Relaxed structures from a DFT study of IrF5 adsorbed on Ir(111)

They can include metastable forms and reference structures, such as a clean host or a free molecule. Learned potentials proposed many of the starting structures, and made any amorphous part.

A slab (F5Ir97), relaxed in rev-vdW-DF2 with the first 64 atoms held:
102
Lattice="10.9144 0 0 -5.4572 9.4522 0 0 0 27.5" pbc="T T F"
Ir 1.364 0.788 6
Ir 4.093 0.788 6
Ir 6.822 0.788 6
Ir 9.55 0.788 6
Ir 0 3.151 6
Ir 2.729 3.151 6
Ir 5.457 3.151 6
Ir 8.186 3.151 6
Ir -1.364 5.514 6
Ir 1.364 5.514 6
Ir 4.093 5.514 6
Ir 6.822 5.514 6
Ir -2.729 7.877 6
Ir 0 7.877 6
Ir 2.729 7.877 6
Ir 5.457 7.877 6
Ir 0 0 8.228
Ir 2.729 0 8.228
Ir 5.457 0 8.228
Ir 8.186 0 8.228
Ir -1.364 2.363 8.228
Ir 1.364 2.363 8.228
Ir 4.093 2.363 8.228
Ir 6.822 2.363 8.228
Ir -2.729 4.726 8.228
Ir 0 4.726 8.228
Ir 2.729 4.726 8.228
Ir 5.457 4.726 8.228
Ir -4.093 7.089 8.228
Ir -1.364 7.089 8.228
Ir 1.364 7.089 8.228
Ir 4.093 7.089 8.228
Ir 0 1.575 10.456
Ir 2.729 1.575 10.456
Ir 5.457 1.575 10.456
Ir 8.186 1.575 10.456
Ir -1.364 3.938 10.456
Ir 1.364 3.938 10.456
Ir 4.093 3.938 10.456
Ir 6.822 3.938 10.456
Ir -2.729 6.301 10.456
Ir 0 6.301 10.456
Ir 2.729 6.301 10.456
Ir 5.457 6.301 10.456
Ir -4.093 8.665 10.456
Ir -1.364 8.665 10.456
Ir 1.364 8.665 10.456
Ir 4.093 8.665 10.456
Ir 1.364 0.788 12.684
Ir 4.093 0.788 12.684
Ir 6.822 0.788 12.684
Ir 9.55 0.788 12.684
Ir 0 3.151 12.684
Ir 2.729 3.151 12.684
Ir 5.457 3.151 12.684
Ir 8.186 3.151 12.684
Ir -1.364 5.514 12.684
Ir 1.364 5.514 12.684
Ir 4.093 5.514 12.684
Ir 6.822 5.514 12.684
Ir -2.729 7.877 12.684
Ir 0 7.877 12.684
Ir 2.729 7.877 12.684
Ir 5.457 7.877 12.684
Ir -0.001 0.02 14.921
Ir 2.727 0.001 14.894
Ir 5.459 -0.001 14.888
Ir 8.193 0.007 14.894
Ir 1.347 2.354 14.922
Ir 4.09 2.361 14.89
Ir 6.826 2.361 14.925
Ir -2.725 4.723 14.925
Ir -0.002 4.717 14.894
Ir 2.731 4.72 14.882
Ir 5.478 4.714 14.926
Ir -4.093 7.092 14.89
Ir -1.363 7.088 14.888
Ir 1.369 7.086 14.881
Ir 4.099 7.091 14.882
Ir 9.53 2.375 14.965
Ir 0.054 1.544 17.139
Ir 8.168 1.534 17.142
Ir 2.755 1.568 17.08
Ir 5.431 1.552 17.069
Ir 1.401 3.947 17.063
Ir 4.08 3.938 17.076
Ir -1.337 3.974 17.144
Ir 6.785 3.959 17.13
Ir -2.722 6.335 17.07
Ir 0.014 6.314 17.058
Ir 2.732 6.299 17.069
Ir 5.451 6.312 17.076
Ir -4.074 8.645 17.08
Ir 1.361 8.647 17.058
Ir 4.104 8.629 17.063
Ir -1.353 8.658 17.08
F -0.295 1.743 19.287
Ir 8.874 2.75 19.331
F 7.126 3.76 19.277
F 7.884 1.03 19.406
F -1.043 4.467 19.397
F 8.847 2.768 21.245

A slab (F5Ir97), relaxed in rev-vdW-DF2 with the first 64 atoms held:
102
Lattice="10.9144 0 0 -5.4572 9.4522 0 0 0 27.5" pbc="T T F"
Ir 1.364 0.788 6
Ir 4.093 0.788 6
Ir 6.822 0.788 6
Ir 9.55 0.788 6
Ir 0 3.151 6
Ir 2.729 3.151 6
Ir 5.457 3.151 6
Ir 8.186 3.151 6
Ir -1.364 5.514 6
Ir 1.364 5.514 6
Ir 4.093 5.514 6
Ir 6.822 5.514 6
Ir -2.729 7.877 6
Ir 0 7.877 6
Ir 2.729 7.877 6
Ir 5.457 7.877 6
Ir 0 0 8.228
Ir 2.729 0 8.228
Ir 5.457 0 8.228
Ir 8.186 0 8.228
Ir -1.364 2.363 8.228
Ir 1.364 2.363 8.228
Ir 4.093 2.363 8.228
Ir 6.822 2.363 8.228
Ir -2.729 4.726 8.228
Ir 0 4.726 8.228
Ir 2.729 4.726 8.228
Ir 5.457 4.726 8.228
Ir -4.093 7.089 8.228
Ir -1.364 7.089 8.228
Ir 1.364 7.089 8.228
Ir 4.093 7.089 8.228
Ir 0 1.575 10.456
Ir 2.729 1.575 10.456
Ir 5.457 1.575 10.456
Ir 8.186 1.575 10.456
Ir -1.364 3.938 10.456
Ir 1.364 3.938 10.456
Ir 4.093 3.938 10.456
Ir 6.822 3.938 10.456
Ir -2.729 6.301 10.456
Ir 0 6.301 10.456
Ir 2.729 6.301 10.456
Ir 5.457 6.301 10.456
Ir -4.093 8.665 10.456
Ir -1.364 8.665 10.456
Ir 1.364 8.665 10.456
Ir 4.093 8.665 10.456
Ir 1.364 0.788 12.684
Ir 4.093 0.788 12.684
Ir 6.822 0.788 12.684
Ir 9.55 0.788 12.684
Ir 0 3.151 12.684
Ir 2.729 3.151 12.684
Ir 5.457 3.151 12.684
Ir 8.186 3.151 12.684
Ir -1.364 5.514 12.684
Ir 1.364 5.514 12.684
Ir 4.093 5.514 12.684
Ir 6.822 5.514 12.684
Ir -2.729 7.877 12.684
Ir 0 7.877 12.684
Ir 2.729 7.877 12.684
Ir 5.457 7.877 12.684
Ir 5.461 0.02 14.923
Ir -1.36 2.359 14.888
Ir 1.368 2.359 14.889
Ir 4.099 2.365 14.926
Ir 6.825 2.363 14.927
Ir 0.001 4.728 14.88
Ir 2.739 4.725 14.89
Ir 8.18 4.722 14.892
Ir -1.364 7.088 14.88
Ir 1.37 7.09 14.884
Ir 4.112 7.073 14.924
Ir 6.81 7.073 14.921
Ir -5.454 9.446 14.891
Ir -2.727 9.449 14.889
Ir 2.733 9.448 14.891
Ir 5.46 4.698 14.968
Ir 2.705 1.547 17.069
Ir 5.472 1.52 17.128
Ir 8.235 1.544 17.072
Ir 0.014 1.564 17.078
Ir -1.329 3.93 17.055
Ir 1.353 3.927 17.055
Ir 4.049 3.928 17.149
Ir 6.888 3.923 17.143
Ir -2.69 6.311 17.065
Ir 0.01 6.295 17.066
Ir 2.709 6.311 17.066
Ir 5.467 6.342 17.133
Ir -1.36 8.643 17.075
Ir 1.382 8.64 17.075
Ir -4.072 8.667 17.078
Ir 4.1 8.671 17.079
F 5.473 1.906 19.276
Ir 5.474 3.925 19.331
F 5.478 5.94 19.28
F 3.488 3.93 19.385
F 7.46 3.927 19.387
F 5.479 3.897 21.246
